Relaxed point defects in SrSn2O3 (Pcca)

Each is one defect in a periodic cell, named by the atoms that it adds and removes. Nearby atoms may have rearranged, and its site needn't be the most stable one. Unless it was free, the lattice is the bulk crystal's, which may come from another functional.

V in place of one Sr atom (O24Sn16Sr7V, charge +3), loosely relaxed in r2SCAN+rVV10:
48
Lattice="5.6861 9.6402 0 5.6861 -9.6402 0 5.6861 0 -9.831" pbc="T T T"
O 10.913 -1.494 -9.291
O 8.601 1.223 -9.259
O 14.671 1.492 -9.29
O 11.297 8.413 -9.258
Sn 10.733 -7.122 -8.955
Sn 9.165 -2.522 -8.955
V 7.106 -0.003 -8.928
Sn 10.43 2.681 -8.855
Sn 9.465 6.956 -8.853
Sr 12.791 -0.002 -8.453
O 8.056 -1.019 -7.688
O 6.16 1.018 -7.688
O 14.244 -1.676 -7.315
O 11.339 1.675 -7.317
Sr 4.303 -0.074 -6.159
Sr 9.909 0.074 -6.157
Sn 7.588 -2.64 -6.033
Sn 6.622 2.64 -6.031
Sn 12.136 2.821 -5.707
Sn 7.762 6.819 -5.705
O 8.13 -8.071 -5.422
O 11.769 -1.567 -5.422
O 5.99 -1.636 -5.293
O 8.222 1.637 -5.292
O 8.846 -1.616 -4.668
O 5.365 1.616 -4.668
O 10.962 1.595 -4.362
O 8.935 8.044 -4.36
Sn 9.36 -6.837 -4.146
Sn 10.538 -2.802 -4.146
Sn 4.899 -2.835 -3.883
Sn 9.314 2.834 -3.882
Sr 7.105 0.001 -3.716
Sr 12.792 0.001 -3.68
O 11.269 -1.629 -2.492
O 2.944 1.629 -2.492
O 5.78 -1.616 -2.359
O 8.435 1.614 -2.357
Sr 4.344 0.029 -1.29
Sr 9.87 -0.032 -1.285
Sn 7.755 -6.978 -0.929
Sn 6.459 6.979 -0.928
Sn 6.483 -2.79 -0.76
Sn 7.728 2.786 -0.759
O 6.223 -8.433 -0.477
O 2.307 -1.209 -0.477
O 8.193 -1.605 -0.328
O 6.018 1.6 -0.328

V in place of one Sr atom (O24Sn16Sr7V, charge +1, atomic moments summing to 1.8 μB), relaxed in r2SCAN+rVV10:
48
Lattice="5.6861 9.6402 0 5.6861 -9.6402 0 5.6861 0 -9.831" pbc="T T T"
O 10.907 -1.505 -9.282
O 8.786 1.376 -9.274
O 14.677 1.484 -9.273
O 11.134 8.262 -9.282
Sn 10.755 -7.092 -8.926
Sn 9.139 -2.553 -8.935
V 7.099 -0.021 -8.946
Sn 10.485 2.721 -8.879
Sn 9.422 6.913 -8.876
Sr 12.789 -0.007 -8.482
O 8.128 -1.157 -7.603
O 6.061 1.181 -7.584
O 14.236 -1.641 -7.33
O 11.36 1.64 -7.329
Sr 4.339 -0.055 -6.211
Sr 9.867 0.072 -6.215
Sn 7.62 -2.637 -6.013
Sn 6.58 2.641 -6.014
Sn 12.14 2.803 -5.744
Sn 7.76 6.843 -5.745
O 8.138 -8.076 -5.434
O 11.761 -1.552 -5.446
O 6.003 -1.606 -5.291
O 8.204 1.619 -5.289
O 8.866 -1.577 -4.619
O 5.341 1.584 -4.605
O 10.97 1.593 -4.389
O 8.924 8.05 -4.386
Sn 9.352 -6.863 -4.121
Sn 10.545 -2.769 -4.139
Sn 4.897 -2.804 -3.911
Sn 9.314 2.81 -3.907
Sr 7.103 0.008 -3.688
Sr 12.792 0.002 -3.695
O 11.279 -1.601 -2.507
O 2.93 1.598 -2.498
O 5.737 -1.602 -2.368
O 8.483 1.603 -2.363
Sr 4.319 0.037 -1.24
Sr 9.893 -0.043 -1.237
Sn 2.1 2.664 -0.892
Sn 6.432 6.96 -0.917
Sn 6.437 -2.785 -0.764
Sn 7.781 2.774 -0.749
O 6.224 -8.386 -0.465
O 2.312 -1.279 -0.499
O 8.147 -1.607 -0.368
O 6.072 1.591 -0.37

V in place of one Sr atom (O24Sn16Sr7V, charge -1, atomic moments summing to 3 μB), loosely relaxed in r2SCAN+rVV10:
48
Lattice="5.6861 9.6402 0 5.6861 -9.6402 0 5.6861 0 -9.831" pbc="T T T"
O 8.857 1.464 -9.29
O 14.681 1.515 -9.255
O 11.05 8.209 -9.269
O 10.895 -1.501 -9.247
Sn 10.744 -6.974 -8.948
Sn 9.143 -2.664 -8.943
V 7.092 0.002 -8.895
Sn 10.543 2.758 -8.921
Sn 9.367 6.88 -8.948
Sr 12.798 -0.007 -8.514
O 8.183 -1.347 -7.538
O 5.992 1.367 -7.535
O 14.237 -1.638 -7.359
O 11.356 1.62 -7.354
Sr 4.395 -0.072 -6.271
Sr 9.823 0.046 -6.272
Sn 7.647 -2.7 -5.952
Sn 6.556 2.697 -5.941
Sn 12.142 2.775 -5.774
Sn 7.765 6.849 -5.774
O 8.147 -8.102 -5.456
O 11.765 -1.54 -5.461
O 6.033 -1.591 -5.273
O 8.181 1.591 -5.287
O 8.891 -1.559 -4.576
O 5.327 1.543 -4.569
O 10.976 1.57 -4.422
O 8.933 8.067 -4.428
Sn 9.343 -6.902 -4.119
Sn 10.568 -2.748 -4.125
Sn 4.888 -2.807 -3.927
Sn 9.326 2.799 -3.943
Sr 12.796 -0.01 -3.714
Sr 7.112 -0.009 -3.644
O 11.298 -1.581 -2.498
O 2.911 1.58 -2.494
O 5.702 -1.609 -2.361
O 8.517 1.608 -2.37
Sr 4.27 0.009 -1.192
Sr 9.942 -0.017 -1.192
Sn 7.789 -6.933 -0.884
Sn 6.43 6.931 -0.883
Sn 7.802 2.786 -0.751
Sn 6.396 -2.786 -0.73
O 6.191 -8.25 -0.484
O 2.319 -1.352 -0.476
O 8.117 -1.569 -0.425
O 6.091 1.569 -0.414

V in place of one Sr atom (O24Sn16Sr7V, atomic moments summing to 2.6 μB), relaxed in r2SCAN+rVV10:
48
Lattice="5.6861 9.6402 0 5.6861 -9.6402 0 5.6861 0 -9.831" pbc="T T T"
O 10.905 -1.512 -9.263
O 8.844 1.469 -9.292
O 14.676 1.508 -9.265
O 11.064 8.17 -9.298
Sn 10.745 -7.01 -8.933
Sn 9.149 -2.636 -8.935
V 7.098 -0.008 -8.912
Sn 10.528 2.758 -8.905
Sn 9.382 6.882 -8.899
Sr 12.792 -0.004 -8.508
O 8.218 -1.328 -7.543
O 5.988 1.323 -7.539
O 14.237 -1.626 -7.344
O 11.356 1.626 -7.347
Sr 4.369 -0.053 -6.233
Sr 9.835 0.058 -6.246
Sn 7.654 -2.69 -5.968
Sn 6.554 2.689 -5.967
Sn 12.136 2.786 -5.769
Sn 7.762 6.858 -5.768
O 8.143 -8.077 -5.452
O 11.759 -1.551 -5.459
O 6.026 -1.612 -5.29
O 8.183 1.61 -5.292
O 8.881 -1.569 -4.578
O 5.331 1.57 -4.569
O 10.969 1.589 -4.412
O 8.927 8.052 -4.405
Sn 9.34 -6.885 -4.108
Sn 10.56 -2.749 -4.119
Sn 4.898 -2.795 -3.924
Sn 9.313 2.795 -3.928
Sr 7.107 -0.001 -3.669
Sr 12.791 0.004 -3.716
O 11.302 -1.582 -2.5
O 2.909 1.585 -2.494
O 5.707 -1.593 -2.37
O 8.509 1.591 -2.373
Sr 4.281 0.025 -1.197
Sr 9.929 -0.029 -1.197
Sn 7.786 -6.935 -0.891
Sn 6.428 6.93 -0.904
Sn 6.413 -2.772 -0.762
Sn 7.8 2.767 -0.764
O 6.179 -8.251 -0.497
O 2.348 -1.397 -0.501
O 8.129 -1.601 -0.395
O 6.088 1.592 -0.399

V in place of one Sr atom (O24Sn16Sr7V, charge +2, atomic moments summing to 0.9 μB), relaxed in r2SCAN+rVV10:
48
Lattice="5.6861 9.6402 0 5.6861 -9.6402 0 5.6861 0 -9.831" pbc="T T T"
O 10.933 -1.496 -9.294
O 8.616 1.218 -9.251
O 14.652 1.492 -9.294
O 11.282 8.419 -9.252
Sn 10.723 -7.087 -8.939
Sn 9.175 -2.556 -8.939
V 7.106 -0.001 -8.941
Sn 10.429 2.676 -8.858
Sn 9.47 6.962 -8.858
Sr 12.792 -0.002 -8.466
O 8.118 -1.108 -7.645
O 6.094 1.107 -7.645
O 14.248 -1.656 -7.32
O 11.339 1.656 -7.319
Sr 4.323 -0.053 -6.183
Sr 9.888 0.054 -6.183
Sn 7.609 -2.629 -6.04
Sn 6.601 2.628 -6.04
Sn 12.128 2.813 -5.716
Sn 7.77 6.829 -5.715
O 8.128 -8.069 -5.425
O 11.771 -1.568 -5.426
O 5.998 -1.615 -5.302
O 8.213 1.615 -5.302
O 8.86 -1.605 -4.636
O 5.351 1.603 -4.636
O 10.96 1.591 -4.369
O 8.939 8.049 -4.366
Sn 9.356 -6.85 -4.13
Sn 10.543 -2.788 -4.131
Sn 4.913 -2.819 -3.905
Sn 9.3 2.818 -3.905
Sr 7.106 -0.001 -3.713
Sr 12.792 0 -3.69
O 11.282 -1.611 -2.489
O 2.931 1.61 -2.489
O 5.777 -1.617 -2.365
O 8.436 1.615 -2.365
Sr 4.324 0.006 -1.278
Sr 9.888 -0.009 -1.278
Sn 7.751 -6.983 -0.918
Sn 6.463 6.98 -0.919
Sn 6.481 -2.782 -0.754
Sn 7.731 2.779 -0.753
O 6.189 -8.369 -0.49
O 2.338 -1.274 -0.489
O 8.203 -1.596 -0.339
O 6.009 1.592 -0.339

V in place of one Sr atom (O24Sn16Sr7V, charge +2, atomic moments summing to 0.9 μB), relaxed in HSE06:
48
Lattice="5.6861 9.6402 0 5.6861 -9.6402 0 5.6861 0 -9.831" pbc="T T T"
O 10.931 -1.52 -9.305
O 8.596 1.208 -9.251
O 14.653 1.517 -9.304
O 11.303 8.43 -9.252
Sn 10.734 -7.1 -8.932
Sn 9.164 -2.544 -8.933
V 7.106 -0.002 -8.94
Sn 10.431 2.677 -8.851
Sn 9.469 6.96 -8.851
Sr 12.792 -0.002 -8.489
O 8.121 -1.098 -7.65
O 6.091 1.095 -7.65
O 14.248 -1.659 -7.322
O 11.339 1.657 -7.321
Sr 4.33 -0.073 -6.168
Sr 9.881 0.073 -6.168
Sn 7.615 -2.631 -6.049
Sn 6.596 2.629 -6.049
Sn 12.132 2.813 -5.72
Sn 7.766 6.828 -5.719
O 8.129 -8.058 -5.415
O 11.77 -1.581 -5.417
O 6.003 -1.642 -5.294
O 8.209 1.642 -5.293
O 8.865 -1.615 -4.655
O 5.346 1.614 -4.654
O 10.965 1.615 -4.375
O 8.932 8.027 -4.374
Sn 9.352 -6.853 -4.129
Sn 10.547 -2.786 -4.131
Sn 4.908 -2.825 -3.901
Sn 9.304 2.825 -3.9
Sr 7.106 0 -3.736
Sr 12.792 0.001 -3.702
O 11.277 -1.613 -2.482
O 2.935 1.613 -2.482
O 5.768 -1.607 -2.371
O 8.444 1.607 -2.37
Sr 4.324 0.012 -1.252
Sr 9.887 -0.014 -1.252
Sn 7.75 -6.995 -0.91
Sn 6.462 6.994 -0.912
Sn 6.469 -2.784 -0.774
Sn 7.744 2.782 -0.772
O 6.189 -8.377 -0.478
O 2.337 -1.265 -0.478
O 8.201 -1.625 -0.333
O 6.011 1.621 -0.332

V in place of one Sr atom (O24Sn16Sr7V, charge +1, atomic moments summing to 1.9 μB), relaxed in HSE06:
48
Lattice="5.6861 9.6402 0 5.6861 -9.6402 0 5.6861 0 -9.831" pbc="T T T"
O 10.905 -1.525 -9.292
O 8.792 1.398 -9.281
O 14.681 1.508 -9.286
O 11.13 8.241 -9.286
Sn 10.761 -7.095 -8.921
Sn 9.137 -2.553 -8.93
V 7.1 -0.022 -8.942
Sn 10.495 2.723 -8.88
Sn 9.416 6.911 -8.872
Sr 12.791 -0.007 -8.506
O 8.138 -1.159 -7.6
O 6.051 1.179 -7.578
O 14.237 -1.641 -7.33
O 11.359 1.64 -7.332
Sr 4.34 -0.068 -6.189
Sr 9.865 0.085 -6.197
Sn 7.627 -2.639 -6.02
Sn 6.571 2.647 -6.016
Sn 12.139 2.804 -5.751
Sn 7.76 6.842 -5.748
O 8.135 -8.061 -5.424
O 11.763 -1.567 -5.435
O 6.008 -1.631 -5.286
O 8.198 1.641 -5.286
O 8.871 -1.589 -4.635
O 5.336 1.597 -4.617
O 10.971 1.616 -4.398
O 8.922 8.031 -4.392
Sn 9.346 -6.865 -4.118
Sn 10.549 -2.767 -4.137
Sn 4.896 -2.809 -3.909
Sn 9.314 2.816 -3.908
Sr 7.104 0.006 -3.714
Sr 12.79 0.004 -3.708
O 11.273 -1.602 -2.501
O 2.932 1.6 -2.492
O 5.732 -1.596 -2.374
O 8.49 1.595 -2.372
Sr 4.319 0.042 -1.216
Sr 9.891 -0.048 -1.214
Sn 2.104 2.661 -0.891
Sn 6.426 6.965 -0.915
Sn 6.43 -2.783 -0.778
Sn 7.789 2.773 -0.768
O 2.304 -1.28 -0.475
O 6.234 -8.39 -0.445
O 8.144 -1.628 -0.364
O 6.078 1.611 -0.368

V in place of one Sr atom (O24Sn16Sr7V, atomic moments summing to 2.7 μB), relaxed in HSE06:
48
Lattice="5.6861 9.6402 0 5.6861 -9.6402 0 5.6861 0 -9.831" pbc="T T T"
O 10.911 -1.537 -9.286
O 8.861 1.498 -9.302
O 14.672 1.533 -9.287
O 11.043 8.141 -9.306
Sn 10.748 -7.021 -8.929
Sn 9.149 -2.626 -8.93
V 7.101 -0.007 -8.896
Sn 10.549 2.76 -8.908
Sn 9.356 6.878 -8.904
Sr 12.793 -0.003 -8.534
O 8.246 -1.326 -7.524
O 5.962 1.32 -7.522
O 14.231 -1.623 -7.346
O 11.359 1.622 -7.349
Sr 4.361 -0.062 -6.211
Sr 9.847 0.066 -6.22
Sn 7.675 -2.685 -5.961
Sn 6.534 2.684 -5.963
Sn 12.134 2.788 -5.774
Sn 7.765 6.855 -5.771
O 8.134 -8.067 -5.431
O 11.765 -1.567 -5.436
O 6.034 -1.627 -5.294
O 8.177 1.628 -5.297
O 8.894 -1.576 -4.578
O 5.319 1.58 -4.573
O 10.971 1.604 -4.42
O 8.925 8.04 -4.415
Sn 9.331 -6.884 -4.1
Sn 10.568 -2.753 -4.107
Sn 4.899 -2.793 -3.928
Sn 9.312 2.795 -3.931
Sr 7.107 0.001 -3.69
Sr 12.79 0.003 -3.717
O 11.301 -1.583 -2.495
O 2.909 1.583 -2.491
O 5.699 -1.581 -2.383
O 8.517 1.58 -2.385
Sr 4.273 0.026 -1.18
Sr 9.937 -0.03 -1.18
Sn 7.787 -6.943 -0.893
Sn 6.426 6.939 -0.901
Sn 6.407 -2.773 -0.79
Sn 7.806 2.769 -0.791
O 6.181 -8.245 -0.48
O 2.345 -1.402 -0.482
O 8.119 -1.613 -0.4
O 6.096 1.605 -0.403

V in place of one Sr atom (O24Sn16Sr7V, charge -1, atomic moments summing to 3 μB), relaxed in HSE06:
48
Lattice="5.6861 9.6402 0 5.6861 -9.6402 0 5.6861 0 -9.831" pbc="T T T"
O 10.905 -1.531 -9.269
O 8.87 1.494 -9.304
O 14.673 1.544 -9.28
O 11.037 8.173 -9.295
Sn 10.744 -6.985 -8.937
Sn 9.144 -2.651 -8.941
V 7.095 -0.003 -8.887
Sn 10.559 2.767 -8.924
Sn 9.35 6.871 -8.948
Sr 12.798 -0.004 -8.54
O 8.226 -1.345 -7.519
O 5.962 1.357 -7.518
O 14.234 -1.638 -7.362
O 11.357 1.619 -7.356
Sr 4.381 -0.082 -6.238
Sr 9.839 0.058 -6.237
Sn 7.67 -2.692 -5.944
Sn 6.532 2.688 -5.937
Sn 12.137 2.782 -5.78
Sn 7.771 6.841 -5.778
O 8.136 -8.09 -5.437
O 11.77 -1.562 -5.441
O 6.042 -1.607 -5.276
O 8.173 1.607 -5.29
O 8.902 -1.564 -4.572
O 5.314 1.549 -4.566
O 10.976 1.59 -4.428
O 8.931 8.049 -4.433
Sn 9.33 -6.902 -4.111
Sn 10.574 -2.753 -4.114
Sn 4.89 -2.809 -3.926
Sn 9.321 2.806 -3.945
Sr 7.111 -0.007 -3.663
Sr 12.795 -0.01 -3.724
O 11.297 -1.58 -2.495
O 2.908 1.578 -2.491
O 5.698 -1.599 -2.372
O 8.521 1.607 -2.382
Sr 4.266 0.012 -1.175
Sr 9.947 -0.012 -1.179
Sn 7.79 -6.936 -0.888
Sn 6.431 6.935 -0.893
Sn 6.399 -2.787 -0.76
Sn 7.801 2.792 -0.775
O 6.187 -8.238 -0.466
O 2.328 -1.37 -0.461
O 8.114 -1.577 -0.424
O 6.095 1.583 -0.416

V in place of one Sr atom (O24Sn16Sr7V, charge +3), loosely relaxed in HSE06:
48
Lattice="5.6861 9.6402 0 5.6861 -9.6402 0 5.6861 0 -9.831" pbc="T T T"
O 10.909 -1.517 -9.305
O 8.576 1.21 -9.263
O 14.675 1.514 -9.302
O 11.324 8.429 -9.263
Sn 10.746 -7.139 -8.952
Sn 9.153 -2.503 -8.952
V 7.107 -0.001 -8.922
Sn 10.436 2.686 -8.846
Sn 9.463 6.951 -8.846
Sr 12.792 -0.002 -8.474
O 8.046 -0.99 -7.702
O 6.166 0.987 -7.702
O 14.246 -1.681 -7.315
O 11.341 1.678 -7.316
Sr 4.307 -0.096 -6.137
Sr 9.904 0.096 -6.137
Sn 7.588 -2.651 -6.032
Sn 6.624 2.649 -6.032
Sn 12.144 2.823 -5.709
Sn 7.755 6.816 -5.707
O 8.132 -8.061 -5.413
O 11.767 -1.578 -5.414
O 5.992 -1.666 -5.28
O 8.22 1.666 -5.278
O 8.849 -1.631 -4.687
O 5.363 1.63 -4.686
O 10.973 1.621 -4.367
O 8.924 8.02 -4.366
Sn 10.545 -2.801 -4.15
Sn 9.354 -6.839 -4.149
Sn 4.887 -2.838 -3.873
Sn 9.325 2.839 -3.871
Sr 7.106 0 -3.738
Sr 12.792 0 -3.69
O 11.261 -1.635 -2.488
O 2.95 1.635 -2.487
O 5.769 -1.603 -2.364
O 8.444 1.602 -2.363
Sr 4.339 0.038 -1.265
Sr 9.872 -0.04 -1.263
Sn 7.758 -6.994 -0.921
Sn 6.455 6.993 -0.923
Sn 6.47 -2.79 -0.784
Sn 7.741 2.787 -0.781
O 6.227 -8.445 -0.469
O 2.3 -1.197 -0.469
O 8.192 -1.635 -0.322
O 6.02 1.63 -0.322
